Relaxed structures from a DFT study of one Cu atom on free-standing monolayer 1T-PtSe2 with one Se vacancy in the upper face

They can include metastable forms and reference structures, such as a clean host or a free molecule. Learned potentials proposed many of the starting structures, and made any amorphous part.

A slab (CuPt16Se31, net moment 1 μB), relaxed in r2SCAN+rVV10:
48
Lattice="14.737 0 0 -7.3685 12.7626 0 0 0 17" pbc="T T F"
Cu 7.365 10.2 6.741
Se 7.367 7.971 7.16
Se 7.367 2.115 7.595
Se -0.002 2.157 7.579
Se 3.704 2.161 7.605
Se 11.027 2.162 7.604
Se -1.85 5.33 7.601
Se 1.846 5.329 7.6
Se 5.505 5.266 7.566
Se 9.228 5.266 7.567
Se -3.688 8.531 7.559
Se -0.002 8.521 7.59
Se 3.684 8.531 7.558
Se -5.596 11.71 7.638
Se -1.856 11.711 7.592
Se 1.852 11.711 7.592
Se 5.592 11.71 7.639
Pt 5.537 7.443 8.828
Pt 9.196 7.443 8.829
Pt 1.817 1.102 8.864
Pt 5.499 1.066 8.931
Pt 9.235 1.066 8.931
Pt 12.917 1.102 8.865
Pt 7.367 4.245 8.905
Pt -0.002 4.278 8.919
Pt 3.674 4.253 8.94
Pt 11.059 4.254 8.94
Pt -1.851 7.465 8.91
Pt 1.847 7.465 8.91
Pt -3.709 10.635 8.907
Pt -0.002 10.648 8.916
Pt 3.706 10.634 8.907
Pt 7.367 10.828 9.161
Se 3.611 0.008 10.234
Se 7.367 0.011 10.238
Se 11.123 0.009 10.234
Se -0.002 6.407 10.244
Se 3.716 6.429 10.224
Se 7.367 6.397 10.175
Se 11.017 6.43 10.225
Se -1.864 9.596 10.226
Se 1.861 9.595 10.226
Se 5.561 9.567 10.22
Se 9.172 9.568 10.221
Se -1.803 3.162 10.252
Se 1.799 3.161 10.252
Se 5.527 3.198 10.259
Se 9.206 3.198 10.259

A slab (CuPt16Se31, net moment 1 μB), relaxed in r2SCAN+rVV10:
48
Lattice="14.737 0 0 -7.3685 12.7626 0 0 0 17" pbc="T T F"
Cu 14.732 0.001 6.516
Se -0.002 2.092 7.664
Se -5.56 11.719 7.663
Se 5.554 11.718 7.665
Se 7.366 2.141 7.828
Se 3.727 2.154 7.788
Se 11.006 2.154 7.788
Se -1.848 5.33 7.81
Se 1.845 5.33 7.81
Se 5.536 5.313 7.829
Se 9.198 5.312 7.828
Se -3.679 8.5 7.81
Se -0.002 8.51 7.822
Se 3.675 8.501 7.81
Se 7.366 8.458 7.788
Se -1.833 11.698 7.81
Se 1.828 11.699 7.81
Pt 1.818 1.053 8.999
Pt 12.914 1.052 9
Pt 7.366 10.662 8.999
Pt 5.504 1.063 9.142
Pt 9.228 1.063 9.143
Pt 3.671 4.239 9.142
Pt 11.063 4.239 9.142
Pt -0.002 4.266 9.111
Pt -1.842 7.447 9.148
Pt 1.839 7.447 9.149
Pt 5.532 7.464 9.142
Pt 9.2 7.464 9.142
Pt -3.677 10.631 9.111
Pt -0.002 10.635 9.149
Pt 3.673 10.632 9.111
Pt 7.367 4.255 9.169
Se 3.591 0.005 10.405
Se 11.141 0.006 10.407
Se 1.799 3.111 10.406
Se 12.935 3.111 10.406
Se 5.574 9.65 10.406
Se 9.159 9.65 10.405
Se 7.366 0.008 10.46
Se 5.513 3.186 10.484
Se 9.22 3.186 10.484
Se -0.002 6.407 10.483
Se 3.689 6.379 10.461
Se 7.367 6.395 10.484
Se 11.045 6.379 10.46
Se -1.823 9.56 10.482
Se 1.819 9.561 10.483

A slab (CuPt16Se31, net moment 1 μB), relaxed in r2SCAN+rVV10:
48
Lattice="14.737 0 0 -7.3685 12.7626 0 0 0 17" pbc="T T F"
Se 10.903 2.209 7.108
Se 0.003 2.122 7.166
Se 7.348 2.135 7.226
Se 3.714 2.152 7.209
Se -1.846 5.315 7.196
Se 1.849 5.313 7.216
Se 5.512 5.32 7.24
Se 9.187 5.321 7.218
Se 7.359 8.423 7.173
Se -3.684 8.497 7.197
Se 0.01 8.508 7.205
Se 3.696 8.513 7.217
Se -5.502 11.689 7.155
Se -1.832 11.707 7.205
Se 1.851 11.707 7.205
Se 5.55 11.713 7.173
Pt 1.833 1.032 8.472
Pt 9.21 1.071 8.532
Pt 12.902 1.078 8.467
Pt -0.006 4.244 8.515
Pt 11.04 4.256 8.521
Pt -1.838 7.44 8.525
Pt 1.849 7.446 8.537
Pt 9.205 7.446 8.535
Pt -3.676 10.629 8.51
Pt 0.01 10.638 8.529
Pt 7.407 10.649 8.467
Pt 3.704 10.652 8.518
Pt 5.511 1.063 8.55
Pt 3.666 4.238 8.566
Pt 7.356 4.257 8.554
Pt 5.532 7.464 8.56
Cu 7.338 12.759 9.721
Se 11.099 0.025 9.821
Se 12.895 3.158 9.818
Se -5.53 9.607 9.837
Se 5.57 9.636 9.844
Se 1.794 3.13 9.855
Se 5.516 3.184 9.892
Se 9.209 3.195 9.864
Se -3.678 6.383 9.861
Se 0 6.373 9.853
Se 3.68 6.384 9.879
Se 7.372 6.388 9.883
Se -1.836 9.569 9.85
Se 1.858 9.583 9.854
Se -3.733 12.74 9.85
Se 0.001 12.758 9.868

A slab (CuPt16Se31, net moment 1 μB), relaxed in r2SCAN+rVV10:
48
Lattice="14.737 0 0 -7.3685 12.7626 0 0 0 17" pbc="T T F"
Se -5.211 11.859 6.748
Se -0.04 2.122 7.008
Se 3.78 2.186 7.04
Se 11.005 2.141 7.123
Se -1.867 5.329 7.117
Se 1.842 5.326 7.121
Se -0.004 8.501 7.137
Se -1.838 11.715 7.087
Se 7.399 2.167 7.155
Se 5.558 5.389 7.204
Se 9.172 5.373 7.195
Se -3.73 8.5 7.152
Se 1.91 11.702 7.167
Se 5.506 11.65 7.2
Se 3.689 8.512 7.259
Se 7.332 8.558 7.281
Pt 7.658 10.938 7.916
Pt 1.841 1.062 8.205
Pt 12.91 1.045 8.354
Pt 5.521 1.077 8.433
Pt -0.018 4.235 8.397
Pt 3.666 4.235 8.45
Pt -0.003 10.645 8.433
Pt -3.705 10.67 8.394
Pt 9.24 1.07 8.494
Pt 11.053 4.243 8.461
Pt 7.368 4.274 8.528
Pt -1.863 7.446 8.459
Pt 1.815 7.429 8.498
Pt 5.488 7.464 8.635
Pt 9.202 7.478 8.568
Pt 3.676 10.621 8.591
Se 3.598 0.04 9.672
Se 1.785 3.076 9.679
Se 12.925 3.13 9.726
Se 7.36 0.002 9.773
Se 11.129 0.034 9.817
Se 5.504 3.177 9.796
Se 9.223 3.192 9.824
Se -0.035 6.345 9.775
Se 3.617 6.307 9.842
Se 11.063 6.354 9.803
Se -1.86 9.603 9.754
Se 1.744 9.559 9.84
Se 7.368 6.388 9.907
Se -5.258 9.496 10.057
Cu 7.249 9.933 10.153
Se 5.084 9.367 10.252

A slab (CuPt16Se31, net moment 1 μB), relaxed in r2SCAN+rVV10:
48
Lattice="14.737 0 0 -7.3685 12.7626 0 0 0 17" pbc="T T F"
Se -0.002 2.117 6.542
Se -1.819 11.725 6.55
Se 1.815 11.725 6.549
Se 3.703 2.148 6.591
Se 7.367 2.101 6.58
Se 11.029 2.149 6.591
Se -1.851 5.309 6.595
Se 1.846 5.309 6.595
Se -3.711 8.497 6.61
Se -0.002 8.5 6.582
Se 3.706 8.496 6.609
Se 7.366 8.481 6.634
Se -5.546 11.693 6.554
Se 5.542 11.693 6.554
Se 5.542 5.336 6.653
Se 9.19 5.336 6.654
Pt 1.812 1.043 7.829
Pt 12.921 1.044 7.829
Pt 5.507 1.06 7.912
Pt 9.226 1.06 7.912
Pt -0.002 4.237 7.898
Pt 3.67 4.234 7.942
Pt 11.063 4.235 7.942
Pt -1.845 7.442 7.916
Pt 1.841 7.442 7.916
Pt -0.002 10.644 7.885
Pt -3.677 10.65 7.885
Pt 3.673 10.65 7.884
Pt 7.366 10.693 7.87
Pt 7.366 4.23 7.964
Pt 5.529 7.474 7.982
Pt 9.204 7.474 7.982
Se 3.625 0.003 9.207
Se 7.366 0 9.22
Se 11.108 0.002 9.207
Se 1.802 3.121 9.221
Se 12.931 3.121 9.221
Se -0.002 6.371 9.236
Se -1.839 9.586 9.221
Se 1.835 9.587 9.22
Se 5.515 3.166 9.271
Se 9.218 3.166 9.271
Se -3.676 6.377 9.262
Se 3.671 6.377 9.261
Se 5.584 9.647 9.305
Se 9.149 9.648 9.305
Se 7.366 6.431 9.376
Cu 7.366 8.539 10.458

A slab (CuPt16Se31, net moment 1 μB), relaxed in r2SCAN+rVV10:
48
Lattice="14.737 0 0 -7.3685 12.7626 0 0 0 17" pbc="T T F"
Se 7.382 8.058 6.827
Se 7.367 2.075 7.049
Se 9.242 5.151 7.019
Se 0.003 2.15 7.112
Se 11.043 2.132 7.096
Se 3.676 2.174 7.135
Se -1.85 5.337 7.136
Se 1.847 5.34 7.147
Se 5.507 5.303 7.114
Se -0.013 8.513 7.142
Se -1.908 11.654 7.138
Se 1.844 11.668 7.108
Se 5.557 11.726 7.136
Se 3.718 8.515 7.16
Se -3.739 8.556 7.199
Se -5.589 11.75 7.214
Pt 9.223 7.255 8.325
Pt 9.223 1.046 8.414
Pt 1.839 1.104 8.408
Pt 5.501 1.065 8.419
Pt 12.901 1.068 8.374
Pt 7.37 4.202 8.377
Pt 11.067 4.22 8.447
Pt 5.541 7.39 8.439
Pt -0.005 4.275 8.451
Pt 3.679 4.268 8.476
Pt -1.861 7.466 8.469
Pt 1.843 7.466 8.466
Pt -0.021 10.639 8.454
Pt 3.704 10.653 8.45
Pt -3.754 10.686 8.551
Pt 7.321 11.398 8.802
Cu 7.561 8.94 9.046
Se 7.357 0.016 9.739
Se 11.084 0.032 9.742
Se 9.197 3.162 9.741
Se 3.663 0.094 9.793
Se -1.808 3.151 9.774
Se 1.803 3.19 9.796
Se 5.542 3.18 9.756
Se 7.394 6.306 9.764
Se -0.008 6.401 9.787
Se 3.691 6.422 9.811
Se 11.031 6.375 9.769
Se -1.865 9.592 9.81
Se 1.842 9.599 9.78
Se 5.564 9.889 9.949
Se -5.657 10.242 10.173

A slab (CuPt16Se31, net moment 1 μB), relaxed in r2SCAN+rVV10:
48
Lattice="14.737 0 0 -7.3685 12.7626 0 0 0 17" pbc="T T F"
Se 9.204 5.141 6.738
Se -0.009 2.122 6.776
Se 11.019 2.098 6.783
Se 3.71 2.168 6.82
Se 7.365 2.16 6.831
Se -1.87 5.325 6.816
Se 1.834 5.323 6.828
Se -0.047 8.509 6.845
Se 3.683 8.5 6.846
Se 1.799 11.678 6.82
Se 5.488 11.667 6.757
Se 5.546 5.344 6.87
Se 7.395 8.543 6.94
Se -5.565 11.733 6.868
Se -1.928 11.656 6.866
Se -3.785 8.556 6.952
Pt 12.924 1.013 8.047
Pt 9.215 1.041 8.139
Pt 1.81 1.101 8.085
Pt 5.499 1.071 8.143
Pt 11.061 4.19 8.131
Pt -0.021 4.252 8.123
Pt 9.185 7.322 8.111
Pt 3.652 10.635 8.139
Pt 7.384 4.231 8.182
Pt 3.67 4.26 8.169
Pt 1.814 7.446 8.156
Pt -1.89 7.45 8.172
Pt 5.516 7.496 8.209
Pt -0.048 10.63 8.17
Pt 7.304 10.802 8.172
Pt -3.757 10.69 8.273
Se 12.924 3.099 9.432
Se 3.733 12.759 9.436
Se 7.346 0.008 9.47
Se 3.626 0.105 9.502
Se 1.793 3.175 9.459
Se 5.516 3.187 9.499
Se 9.227 3.152 9.486
Se 11.018 6.314 9.457
Se -0.033 6.375 9.47
Se 3.657 6.395 9.489
Se -1.883 9.569 9.534
Se 1.806 9.575 9.485
Se 5.516 9.66 9.503
Se 7.273 6.367 9.621
Se -5.686 10.41 9.935
Cu 8.447 8.29 10.262

A slab (CuPt16Se31, net moment 1 μB), relaxed in r2SCAN+rVV10:
48
Lattice="14.737 0 0 -7.3685 12.7626 0 0 0 17" pbc="T T F"
Se 7.367 8.045 6.87
Se 7.365 2.068 7.073
Se 11.05 2.149 7.143
Se -0.003 2.151 7.146
Se 3.678 2.155 7.149
Se 5.499 5.234 7.101
Se 9.234 5.213 7.087
Se -1.852 5.341 7.176
Se 1.846 5.341 7.178
Se -3.741 8.539 7.226
Se -0.005 8.511 7.181
Se 3.732 8.533 7.221
Se -5.58 11.74 7.219
Se -1.886 11.653 7.16
Se 1.871 11.655 7.155
Se 5.571 11.736 7.207
Pt 1.834 1.09 8.429
Pt 5.503 1.053 8.445
Pt 9.226 1.051 8.444
Pt 12.897 1.085 8.424
Pt 7.366 4.194 8.402
Pt 5.534 7.32 8.428
Pt 9.201 7.302 8.41
Pt 3.674 4.249 8.496
Pt 11.058 4.242 8.492
Pt -0.004 4.277 8.485
Pt -1.858 7.466 8.506
Pt 1.85 7.466 8.505
Pt -0.006 10.637 8.49
Pt -3.739 10.671 8.549
Pt 3.727 10.667 8.535
Pt 7.359 11.417 8.851
Cu 7.392 8.928 9.118
Se 7.364 0.016 9.769
Se 3.658 0.072 9.805
Se 11.075 0.063 9.797
Se -1.811 3.17 9.816
Se 1.804 3.175 9.819
Se 5.54 3.168 9.777
Se 9.192 3.166 9.775
Se 7.369 6.291 9.799
Se -0.004 6.402 9.823
Se 3.697 6.401 9.832
Se 11.032 6.394 9.825
Se -1.859 9.594 9.836
Se 1.85 9.595 9.832
Se -5.628 10.127 10.13
Se 5.61 10.079 10.099

A slab (Pt16Se31), relaxed in r2SCAN+rVV10:
47
Lattice="14.737 0 0 -7.3685 12.7626 0 0 0 17" pbc="T T F"
Se -0.004 2.122 7.13
Se -5.537 11.705 7.129
Se 5.529 11.705 7.13
Se 3.708 2.145 7.187
Se 7.365 2.143 7.215
Se 11.022 2.145 7.186
Se -1.853 5.313 7.181
Se 1.845 5.313 7.181
Se 5.535 5.313 7.215
Se 9.195 5.313 7.215
Se -3.697 8.508 7.18
Se -0.004 8.51 7.179
Se 3.689 8.508 7.181
Se 7.365 8.481 7.187
Se -1.849 11.71 7.18
Se 1.841 11.71 7.18
Pt 1.806 1.047 8.419
Pt 12.923 1.047 8.42
Pt 7.364 10.675 8.419
Pt 5.5 1.063 8.528
Pt 9.23 1.063 8.528
Pt -0.004 4.243 8.485
Pt 3.667 4.238 8.528
Pt 11.063 4.237 8.528
Pt -1.849 7.445 8.503
Pt 1.841 7.445 8.503
Pt 5.532 7.468 8.528
Pt 9.197 7.468 8.528
Pt -3.7 10.644 8.484
Pt -0.004 10.641 8.503
Pt 3.692 10.644 8.485
Pt 7.365 4.256 8.557
Se 3.604 0 9.809
Se 7.365 0.002 9.835
Se 11.125 0 9.809
Se -1.806 3.127 9.81
Se 1.799 3.127 9.809
Se -0.004 6.375 9.824
Se 3.681 6.383 9.835
Se 11.049 6.383 9.835
Se -5.567 9.642 9.809
Se -1.854 9.578 9.823
Se 1.845 9.578 9.824
Se 5.559 9.641 9.809
Se 5.51 3.185 9.871
Se 9.219 3.185 9.871
Se 7.365 6.398 9.871
